Relaxed structures from a DFT study of C on Al's site in InAl7N8 (Cm)

They can include metastable forms and reference structures, such as a clean host or a free molecule. Learned potentials proposed many of the starting structures, and made any amorphous part.

A periodic cell (Al27CIn4N32, charge -1), relaxed in HSE06:
64
Lattice="-5.0701 6.3149 5.4776 5.0701 6.3149 -5.4776 -5.1002 6.3149 -5.4806" pbc="T T T"
Al -0.034 11.009 -8.158
N -0.708 9.392 -7.446
Al -2.589 9.456 -7.315
Al -2.465 12.58 -7.276
Al -2.769 15.714 -7.323
N -0.647 12.388 -7.152
N -2.969 6.322 -5.452
N -3.115 9.474 -5.459
In -0.016 9.513 -5.491
N 1.948 6.305 -5.435
Al -5.042 9.547 -5.376
N 2.097 9.466 -5.442
N -2.985 12.626 -5.432
Al -0.04 12.592 -5.444
Al -5.1 15.819 -5.411
N -3.143 15.776 -5.443
In -5.067 6.43 -5.326
N -0.593 7.757 -4.539
Al -2.481 7.896 -4.49
N -5.783 11.043 -4.525
Al -2.514 11.056 -4.5
Al -2.526 14.194 -4.506
N -5.745 14.338 -4.471
N -5.741 17.297 -4.454
Al 2.39 7.884 -4.442
N -0.648 11.152 -4.373
N -5.887 8.126 -4.264
C -5.281 8.903 -3.291
Al -0.001 4.69 -2.759
Al -5.027 10.989 -2.824
N -3.168 4.68 -2.717
N 1.898 4.712 -2.725
Al -0.147 7.835 -2.727
N 1.787 7.801 -2.665
N -2.858 7.906 -2.706
N -3.134 11.054 -2.683
Al -5.082 14.174 -2.729
N -3.16 14.212 -2.694
Al 0.001 11.095 -2.646
N -5.938 9.361 -2.147
N -0.709 6.217 -1.985
Al -2.481 3.149 -1.795
N -0.555 3.133 -1.766
Al -2.623 6.314 -1.842
Al -2.446 9.45 -1.841
N -0.515 9.494 -1.767
Al -7.569 12.609 -1.82
N -5.641 12.557 -1.84
Al -2.56 12.637 -1.795
N -0.664 12.673 -1.84
In -5.062 9.38 -0.168
In 0.028 6.372 -0.064
N -3.154 6.317 0.034
N -2.967 9.467 -0.012
Al -5.075 12.58 0.005
Al -2.53 7.886 0.946
N -5.704 11.067 0.931
Al -2.547 4.759 0.952
N -5.715 7.789 1.01
Al -7.593 11.038 0.961
Al -2.529 11.031 0.963
N -3.163 4.743 2.782
Al -5.061 7.882 2.772
N -3.149 7.856 2.766

A periodic cell (Al27CIn4N32, charge -2, net moment 1 μB), relaxed in HSE06:
64
Lattice="-5.0701 6.3149 5.4776 5.0701 6.3149 -5.4776 -5.1002 6.3149 -5.4806" pbc="T T T"
Al -0.039 11.012 -8.162
N -0.716 9.396 -7.454
Al -2.596 9.463 -7.315
Al -2.471 12.602 -7.293
Al -2.745 15.74 -7.336
N -0.655 12.383 -7.149
N -2.974 6.324 -5.456
N -3.115 9.482 -5.461
In -0.028 9.52 -5.501
N 2.07 9.493 -5.458
N 1.943 6.308 -5.443
N -2.978 12.637 -5.437
Al -0.048 12.597 -5.444
Al -5.093 15.824 -5.414
N -3.144 15.783 -5.44
In -5.087 6.434 -5.306
Al -5.07 9.538 -5.295
N -0.579 7.758 -4.571
Al -2.466 7.9 -4.507
Al 2.411 7.907 -4.459
N -5.813 11.082 -4.542
Al -2.519 11.06 -4.502
Al -2.522 14.204 -4.506
N -5.747 14.343 -4.477
N -5.744 17.281 -4.452
N -0.656 11.154 -4.377
N -5.898 8.116 -4.326
C -5.193 8.853 -3.263
Al -5.058 10.93 -2.851
Al 0.007 4.681 -2.756
N -3.168 4.692 -2.719
N 1.904 4.716 -2.734
Al -0.201 7.844 -2.736
N 1.779 7.825 -2.678
N -2.656 7.9 -2.701
N -3.142 11.057 -2.691
Al -5.09 14.172 -2.73
N -3.166 14.219 -2.697
Al -0.007 11.11 -2.647
N -5.95 9.41 -2.117
N -0.674 6.199 -1.976
N -5.645 12.562 -1.851
N -0.554 3.137 -1.767
Al -2.473 3.156 -1.796
Al -2.58 6.305 -1.837
Al -2.434 9.47 -1.836
N -0.505 9.523 -1.758
Al -7.568 12.61 -1.825
Al -2.572 12.637 -1.8
N -0.677 12.674 -1.841
In -5.087 9.37 -0.186
In 0.038 6.38 -0.062
N -3.165 6.331 0.022
N -2.979 9.471 -0.013
Al -5.071 12.577 -0.013
Al -2.56 4.773 0.947
Al -2.533 7.895 0.939
N -5.703 11.074 0.935
N -5.716 7.783 1.028
Al -7.59 11.045 0.958
Al -2.53 11.037 0.954
N -3.186 4.766 2.77
Al -5.068 7.885 2.786
N -3.152 7.863 2.762

A periodic cell (Al27CIn4N32, charge -3), relaxed in HSE06:
64
Lattice="-5.0701 6.3149 5.4776 5.0701 6.3149 -5.4776 -5.1002 6.3149 -5.4806" pbc="T T T"
Al -0.06 11.035 -8.216
N -0.742 9.414 -7.505
Al -2.622 9.444 -7.32
Al -2.502 12.612 -7.32
Al -2.952 15.575 -7.33
N -0.668 12.386 -7.169
In -0.04 9.5 -5.556
N -3.121 9.489 -5.454
N 2.062 9.456 -5.513
N -2.979 12.635 -5.472
Al -0.036 12.588 -5.466
In -5.079 6.594 -5.354
N -3.199 15.741 -5.437
Al -5.128 9.311 -5.288
Al -2.538 7.842 -4.595
N -0.64 7.764 -4.619
Al -2.485 11.068 -4.557
N -5.7 10.988 -4.5
Al -2.536 14.185 -4.529
N -5.739 14.312 -4.497
N -5.726 17.343 -4.507
Al 2.293 7.894 -4.426
N -0.624 11.13 -4.44
N -6.245 8.598 -3.797
Al -0.404 7.801 -2.753
N -2.675 7.874 -2.762
Al -4.923 11.144 -2.822
N -3.051 11.139 -2.763
Al -5.085 14.205 -2.759
N -3.204 4.673 -2.748
Al -0.009 4.686 -2.723
N 1.894 4.699 -2.74
N 1.535 7.699 -2.702
Al -0.025 11.052 -2.693
N -3.167 14.216 -2.72
C -6.192 8.878 -2.52
N -5.103 9.534 -2.029
N -0.771 6.151 -1.938
Al -2.596 9.471 -1.871
Al -7.578 12.543 -1.853
N -5.64 12.613 -1.875
N -0.658 12.602 -1.934
Al -2.49 3.148 -1.837
N -0.584 3.115 -1.8
Al -2.644 6.276 -1.848
N -0.575 9.498 -1.785
Al -2.509 12.656 -1.813
In 0.036 6.326 -0.073
N -3.143 6.285 0.036
In -5.042 9.419 -0.001
N -2.923 9.465 0.023
Al -0.067 9.517 0.039
N -7.982 12.537 -0.05
Al -5.119 12.579 -0.014
N -3.158 12.611 0.012
Al -2.517 7.87 0.938
Al -7.623 11.013 0.926
Al -2.501 11.052 0.945
Al -2.491 4.677 0.957
N -5.726 7.759 1.023
N -5.727 11.11 0.997
N -3.17 4.672 2.753
Al -5.07 7.839 2.797
N -3.152 7.826 2.753

A periodic cell (Al27CIn4N32, charge +1), relaxed in DD-RSH-CAM:
64
Lattice="-5.0701 6.3149 5.4776 5.0701 6.3149 -5.4776 -5.1002 6.3149 -5.4806" pbc="T T T"
Al -0.059 10.985 -8.162
N -0.722 9.392 -7.424
Al -2.603 9.47 -7.327
Al -2.449 12.575 -7.271
Al -2.617 15.725 -7.347
N -0.625 12.396 -7.165
N -2.974 6.316 -5.464
N -3.15 9.506 -5.473
In 0.007 9.485 -5.475
Al -5.061 9.563 -5.471
N -3.01 12.633 -5.459
N -3.117 15.776 -5.493
In -5.067 6.339 -5.369
Al -0.025 6.313 -5.427
N 1.97 6.352 -5.411
N 2.148 9.453 -5.437
Al -0.061 12.582 -5.433
Al -5.119 15.781 -5.438
Al -2.572 7.919 -4.598
N -0.703 7.79 -4.46
N -5.732 10.979 -4.485
Al -2.514 11.084 -4.523
Al -2.541 14.191 -4.521
N -5.742 14.312 -4.47
N -5.751 17.247 -4.455
Al 2.55 7.914 -4.438
N -0.647 11.136 -4.39
N -5.572 8.1 -4.198
C -4.921 8.408 -3.013
Al -0.046 4.756 -2.75
N -3.545 8.087 -2.828
Al -5.033 11.097 -2.782
N -3.192 4.689 -2.736
N 1.868 4.741 -2.717
N 1.891 7.843 -2.689
Al -0.039 7.867 -2.729
N -3.155 11.087 -2.704
Al 0 11.067 -2.671
Al -5.086 14.197 -2.728
N -3.169 14.223 -2.707
N -5.592 9.281 -2.167
N -0.839 6.335 -2.012
N -0.669 12.651 -1.867
Al -2.497 3.145 -1.814
N -0.576 3.153 -1.794
Al -2.758 6.276 -1.822
Al -2.525 9.55 -1.806
N -0.611 9.453 -1.811
Al -7.577 12.617 -1.822
N -5.65 12.583 -1.804
Al -2.562 12.667 -1.795
In -0.01 6.348 -0.078
In -5.056 9.39 -0.065
N -3.159 6.316 0.032
N -2.964 9.473 0.003
Al -7.596 11.037 0.938
N -5.714 11.106 0.949
Al -2.516 4.742 0.956
N -5.735 7.765 1.023
Al -2.521 7.892 0.957
Al -2.533 11.048 0.975
N -3.124 4.717 2.781
Al -5.068 7.869 2.766
N -3.158 7.86 2.765

A periodic cell (Al27CIn4N32, net moment 1 μB), relaxed in DD-RSH-CAM:
64
Lattice="-5.0701 6.3149 5.4776 5.0701 6.3149 -5.4776 -5.1002 6.3149 -5.4806" pbc="T T T"
Al -0.076 10.965 -8.161
N -0.738 9.374 -7.419
Al -2.622 9.465 -7.315
Al -2.455 12.567 -7.268
Al -2.579 15.71 -7.339
N -0.634 12.363 -7.142
N -2.988 6.315 -5.453
N -3.158 9.495 -5.467
In -0.006 9.476 -5.47
N -3.024 12.622 -5.453
N -3.132 15.767 -5.478
Al -0.031 6.3 -5.429
N 1.952 6.333 -5.415
N 2.129 9.443 -5.434
Al -5.085 9.535 -5.44
Al -0.071 12.569 -5.412
Al -5.122 15.772 -5.436
In -5.089 6.342 -5.342
Al -2.577 7.919 -4.558
N -0.702 7.776 -4.463
N -5.755 10.983 -4.489
Al -2.533 11.066 -4.513
Al -2.559 14.181 -4.512
N -5.757 14.302 -4.469
N -5.771 17.226 -4.452
Al 2.573 7.898 -4.433
N -0.662 11.122 -4.373
N -5.62 8.11 -4.261
C -4.921 8.445 -3.034
Al -0.069 4.744 -2.751
N -3.501 8.054 -2.805
Al -5.061 11.058 -2.774
N -3.213 4.681 -2.729
N 1.85 4.735 -2.714
N 1.885 7.826 -2.68
Al -0.042 7.859 -2.728
N -3.169 11.075 -2.7
Al -0.006 11.056 -2.653
Al -5.103 14.177 -2.726
N -3.184 14.213 -2.696
N -5.646 9.342 -2.14
N -0.853 6.328 -2.013
N -0.677 12.64 -1.854
Al -2.512 3.146 -1.807
N -0.594 3.149 -1.791
Al -2.81 6.318 -1.844
N -0.614 9.442 -1.802
Al -2.536 9.514 -1.828
Al -7.592 12.609 -1.811
N -5.666 12.581 -1.802
Al -2.574 12.647 -1.794
In -0.027 6.334 -0.081
In -5.082 9.373 -0.076
N -3.176 6.31 0.042
N -2.982 9.458 -0.004
Al -7.616 11.034 0.948
N -5.732 11.095 0.949
Al -2.532 4.736 0.959
N -5.754 7.752 1.037
Al -2.541 7.885 0.961
Al -2.554 11.029 0.972
N -3.136 4.707 2.791
Al -5.087 7.864 2.777
N -3.174 7.854 2.774

A periodic cell (Al27CIn4N32, charge -1), relaxed in DD-RSH-CAM:
64
Lattice="-5.0701 6.3149 5.4776 5.0701 6.3149 -5.4776 -5.1002 6.3149 -5.4806" pbc="T T T"
Al -0.035 11.004 -8.156
N -0.708 9.39 -7.448
Al -2.586 9.451 -7.315
Al -2.472 12.575 -7.275
Al -2.768 15.723 -7.322
N -0.663 12.359 -7.138
N -3.115 9.475 -5.458
In -0.021 9.511 -5.493
N -2.975 6.323 -5.446
N 1.944 6.304 -5.435
N 2.092 9.47 -5.443
Al -5.043 9.554 -5.385
N -2.988 12.626 -5.432
Al -0.045 12.586 -5.443
Al -5.103 15.814 -5.41
N -3.144 15.776 -5.441
In -5.077 6.426 -5.324
N -0.588 7.757 -4.534
Al -2.472 7.894 -4.489
N -5.78 11.041 -4.524
Al -2.512 11.06 -4.501
Al -2.525 14.191 -4.508
N -5.746 14.335 -4.468
N -5.74 17.291 -4.451
Al 2.392 7.887 -4.448
N -0.649 11.15 -4.371
N -5.89 8.143 -4.269
C -5.297 8.911 -3.296
Al 0.003 4.695 -2.755
Al -5.028 11 -2.824
N -3.164 4.683 -2.717
N 1.9 4.704 -2.729
Al -0.141 7.833 -2.725
N 1.796 7.812 -2.669
N -2.818 7.907 -2.703
N -3.135 11.051 -2.685
Al -5.082 14.178 -2.728
N -3.159 14.21 -2.696
Al 0 11.094 -2.649
N -5.942 9.375 -2.161
N -0.698 6.218 -1.983
Al -2.482 3.149 -1.795
N -0.557 3.133 -1.775
Al -2.607 6.315 -1.842
Al -2.439 9.451 -1.834
N -0.511 9.497 -1.766
Al -7.572 12.608 -1.814
N -5.645 12.563 -1.841
Al -2.564 12.634 -1.795
N -0.669 12.67 -1.843
In -5.071 9.378 -0.168
In 0.025 6.371 -0.061
N -3.153 6.316 0.033
N -2.971 9.466 -0.009
Al -5.08 12.583 0.006
Al -2.543 4.759 0.949
Al -2.529 7.887 0.946
N -5.703 11.071 0.935
N -5.716 7.784 1.012
Al -7.591 11.038 0.96
Al -2.525 11.031 0.962
N -3.166 4.748 2.778
Al -5.063 7.876 2.773
N -3.151 7.853 2.765

A periodic cell (Al27CIn4N32, charge -2, net moment 1 μB), relaxed in DD-RSH-CAM:
64
Lattice="-5.0701 6.3149 5.4776 5.0701 6.3149 -5.4776 -5.1002 6.3149 -5.4806" pbc="T T T"
Al -0.039 11.007 -8.16
N -0.716 9.393 -7.458
Al -2.594 9.46 -7.316
Al -2.476 12.599 -7.29
Al -2.748 15.741 -7.336
N -0.667 12.358 -7.137
N -2.979 6.327 -5.452
N -3.112 9.482 -5.462
In -0.03 9.521 -5.502
N 2.069 9.494 -5.456
N 1.94 6.305 -5.445
N -2.981 12.635 -5.435
Al -0.052 12.594 -5.442
Al -5.096 15.823 -5.414
N -3.147 15.784 -5.438
In -5.096 6.438 -5.305
Al -5.069 9.54 -5.301
N -0.577 7.758 -4.569
Al -2.46 7.899 -4.506
Al 2.411 7.906 -4.459
N -5.807 11.076 -4.539
Al -2.517 11.062 -4.501
Al -2.522 14.2 -4.509
N -5.748 14.342 -4.477
N -0.656 11.154 -4.374
N -5.743 17.279 -4.449
N -5.903 8.131 -4.332
C -5.198 8.845 -3.258
Al 0.011 4.684 -2.755
Al -5.058 10.935 -2.849
N -3.165 4.694 -2.72
N 1.906 4.711 -2.735
Al -0.211 7.841 -2.734
N 1.779 7.829 -2.68
N -2.624 7.903 -2.7
N -3.14 11.059 -2.691
Al -5.09 14.175 -2.732
N -3.165 14.219 -2.699
Al -0.004 11.11 -2.649
N -5.956 9.424 -2.128
N -0.672 6.196 -1.974
N -5.646 12.567 -1.852
N -0.558 3.137 -1.774
Al -2.476 3.157 -1.794
Al -2.573 6.308 -1.839
Al -2.43 9.472 -1.834
N -0.504 9.528 -1.756
Al -7.569 12.61 -1.819
Al -2.57 12.638 -1.801
N -0.676 12.674 -1.845
In -5.094 9.37 -0.19
In 0.037 6.378 -0.06
N -3.163 6.331 0.022
N -2.981 9.472 -0.015
Al -5.075 12.578 -0.011
Al -2.554 4.773 0.946
Al -2.533 7.898 0.938
N -5.701 11.075 0.939
N -5.717 7.781 1.026
Al -7.588 11.048 0.956
Al -2.527 11.035 0.954
N -3.185 4.769 2.767
Al -5.068 7.883 2.783
N -3.152 7.861 2.761

A periodic cell (Al27CIn4N32, charge -3), relaxed in DD-RSH-CAM:
64
Lattice="-5.0701 6.3149 5.4776 5.0701 6.3149 -5.4776 -5.1002 6.3149 -5.4806" pbc="T T T"
Al -0.062 11.03 -8.213
N -0.742 9.41 -7.505
Al -2.621 9.444 -7.321
Al -2.508 12.603 -7.314
Al -2.959 15.578 -7.33
N -0.68 12.363 -7.157
In -0.044 9.5 -5.555
N 1.914 6.298 -5.464
N -3.114 9.489 -5.452
N 2.06 9.457 -5.512
N -2.982 12.634 -5.467
Al -0.038 12.582 -5.463
In -5.078 6.583 -5.363
N -3.2 15.741 -5.437
Al -5.127 9.316 -5.286
Al -2.529 7.841 -4.59
N -0.636 7.76 -4.615
Al -2.483 11.07 -4.553
N -5.7 10.989 -4.499
Al -2.534 14.184 -4.53
N -5.743 14.312 -4.497
N -5.729 17.335 -4.502
Al 2.294 7.898 -4.421
N -0.626 11.13 -4.437
N -6.252 8.608 -3.798
Al -0.397 7.8 -2.753
N -2.655 7.876 -2.759
Al -4.922 11.146 -2.822
N -3.052 11.138 -2.761
Al -5.087 14.207 -2.762
N -3.204 4.676 -2.748
Al -0.012 4.685 -2.729
N 1.89 4.694 -2.741
N 1.539 7.702 -2.698
Al -0.027 11.056 -2.695
N -3.169 14.216 -2.722
C -6.196 8.894 -2.526
N -5.108 9.544 -2.034
N -0.763 6.151 -1.943
Al -2.631 6.277 -1.851
Al -2.589 9.47 -1.871
Al -7.575 12.545 -1.851
N -5.638 12.616 -1.877
N -0.662 12.603 -1.941
Al -2.494 3.148 -1.836
N -0.589 3.117 -1.806
N -0.569 9.501 -1.784
Al -2.512 12.656 -1.815
In 0.032 6.326 -0.072
N -3.141 6.285 0.033
In -5.043 9.417 -0.007
N -2.924 9.465 0.021
Al -0.069 9.514 0.042
N -7.979 12.539 -0.048
Al -5.118 12.581 -0.014
Al -2.518 7.872 0.937
Al -7.619 11.014 0.926
Al -2.501 11.049 0.945
Al -2.491 4.676 0.958
N -5.726 7.756 1.02
N -5.726 11.11 0.992
N -3.174 4.676 2.753
Al -5.073 7.84 2.795
N -3.154 7.827 2.753
